Relaxed point defects in HfO2 (Pbcn)

Each is one defect in a periodic cell, named by the atoms that it adds and removes. Nearby atoms may have rearranged, and its site needn't be the most stable one. Unless it was free, the lattice is the bulk crystal's, which may come from another functional.

One Hf vacancy (Hf31O64, net moment 2 μB), relaxed in r2SCAN:
95
Lattice="9.8072 -5.7414 0 19.6145 0 0 -9.8072 11.4827 10.4456" pbc="T T T"
O 8.462 -3.254 0.313
O 18.336 -0.634 0.33
O 18.252 -3.49 0.44
O 23.177 -3.48 0.387
O 3.813 -0.604 0.424
O 8.68 -0.514 0.376
O 13.648 -0.533 0.365
O 13.276 -3.465 0.546
Hf 12.36 -1.686 1.216
Hf 7.411 -1.826 1.272
Hf 17.155 -1.827 1.292
Hf 22.039 -1.822 1.3
Hf 4.919 1.021 1.303
Hf 9.823 1.049 1.29
Hf 14.75 1.095 1.29
O -0.285 1.256 1.981
O 10.871 -0.707 2.179
O 5.996 -0.584 2.226
O 15.794 -0.594 2.208
O 6.215 2.268 2.237
O 16.079 2.292 2.226
O 11.175 2.226 2.253
O 20.829 -0.715 2.361
O 18.574 0.762 2.821
O 13.222 -2.295 3.012
O 23.213 -2.284 3.02
O 18.257 -2.184 3.027
O 3.784 0.642 3.029
O 13.574 0.571 2.957
O 8.729 0.65 3.015
O 8.444 -2.221 3.063
Hf 19.752 -1.148 3.943
Hf 9.806 -0.979 3.934
Hf 14.678 -1.025 3.9
Hf 24.479 -0.966 3.903
Hf 12.313 1.835 3.933
Hf 7.358 1.872 3.907
Hf 17.005 2.055 4.028
Hf 2.58 1.825 4.129
O 6.012 0.646 4.821
O 10.941 0.608 4.825
O 15.781 0.633 4.783
O 20.675 0.641 4.757
O 1.352 3.445 4.762
O 6.226 3.504 4.806
O 11.184 3.417 4.899
O 16.024 3.541 4.879
O 8.48 2.294 5.603
O 13.404 2.28 5.65
O 18.275 2.29 5.631
O 3.774 5.142 5.611
O -1.118 5.169 5.623
O 8.685 5.173 5.551
O 13.557 5.197 5.614
O 3.619 2.287 5.681
Hf 7.36 3.919 6.503
Hf 9.79 6.74 6.526
Hf 12.316 3.893 6.607
Hf 17.265 3.923 6.629
Hf 2.389 3.958 6.561
Hf -4.816 6.776 6.579
Hf 0.019 6.801 6.551
Hf 4.905 6.762 6.571
O 1.041 5.123 7.383
O 6.003 5.134 7.421
O 10.901 5.118 7.424
O 15.849 5.149 7.421
O -3.534 8.04 7.437
O 6.283 8.002 7.419
O 11.18 7.975 7.37
O 1.368 8.013 7.477
O 3.506 3.535 8.239
O 8.481 3.51 8.182
O 8.709 6.349 8.235
O -1.112 6.38 8.215
O 13.628 6.384 8.235
O 13.413 3.521 8.278
O 18.293 3.481 8.279
O 3.806 6.391 8.253
Hf 14.773 4.751 9.122
Hf 12.247 7.61 9.131
Hf 4.887 4.731 9.15
Hf 9.796 4.691 9.164
Hf -2.381 7.63 9.2
Hf 2.418 7.566 9.227
Hf 7.379 7.596 9.152
Hf 19.616 4.854 9.308
O 1.254 6.24 9.96
O 5.993 6.378 10.031
O 15.825 6.397 10.04
O 6.204 9.196 10.045
O 10.955 6.323 10.051
O 11.106 9.167 10.076
O -3.601 9.257 10.056
O 1.38 9.258 10.084
